Relaxed surfaces of Zr4Fe4Ge7 (I4/mmm)

Miller indices refer to the conventional cell with roughly a = 13.2 Å, c = 5.2 Å. A slab's termination, or an adsorbate's site, needn't be the most stable one. Unless it was free, the lattice is the bulk crystal's, which may come from another functional.

A (100) slab (16 Fe, 28 Ge and 16 Zr atoms), relaxed in r2SCAN with the first 26 atoms held:
60
Lattice="5.1798 0 0 0 13.4905 0 0 0 27.235" pbc="T T F"
Fe 1.295 2.001 10.988
Fe 3.885 2.001 10.988
Fe 1.295 11.489 10.988
Fe 3.885 11.489 10.988
Zr 2.59 4.901 11.145
Zr 2.59 8.59 11.145
Ge 2.59 0 11.734
Ge 0 1.255 12.99
Ge 2.59 2.871 12.99
Zr 0 4.124 12.99
Ge 1.293 6.745 12.99
Ge 3.887 6.745 12.99
Zr 0 9.366 12.99
Ge 2.59 10.619 12.99
Ge 0 12.235 12.99
Ge 2.59 0 14.245
Zr 2.59 4.901 14.834
Zr 2.59 8.59 14.834
Fe 1.295 2.001 14.991
Fe 3.885 2.001 14.991
Fe 1.295 11.489 14.991
Fe 3.885 11.489 14.991
Zr 0 6.745 15.611
Ge 0 3.973 15.762
Ge 0 9.518 15.762
Ge 0 0 15.861
Ge 0 6.745 7.369
Zr 0 2.121 8.264
Fe 1.239 4.84 8.342
Fe 3.94 4.84 8.342
Fe 1.239 8.651 8.342
Fe 3.94 8.651 8.342
Zr 0 11.369 8.264
Ge 2.59 2.765 8.766
Ge 2.59 10.725 8.766
Zr 2.59 0 9.074
Ge 2.59 6.745 9.052
Ge 0 0 9.952
Ge 0 4.018 10.307
Ge 0 9.473 10.307
Zr 0 6.745 10.404
Ge 2.59 2.792 16.946
Ge 2.59 6.745 16.902
Ge 2.59 10.698 16.946
Zr 2.59 0 16.982
Fe 1.296 4.767 17.794
Fe 3.884 4.767 17.794
Fe 1.296 8.723 17.794
Fe 3.884 8.723 17.794
Zr 0 1.842 17.871
Zr 0 11.648 17.871
Ge 0 6.745 18.505
Ge 1.328 0 19.57
Ge 3.852 0 19.57
Zr 2.59 2.627 19.652
Zr 2.59 10.863 19.652
Ge 0 3.801 19.79
Ge 0 9.689 19.79
Ge 2.59 5.421 19.909
Ge 2.59 8.069 19.909
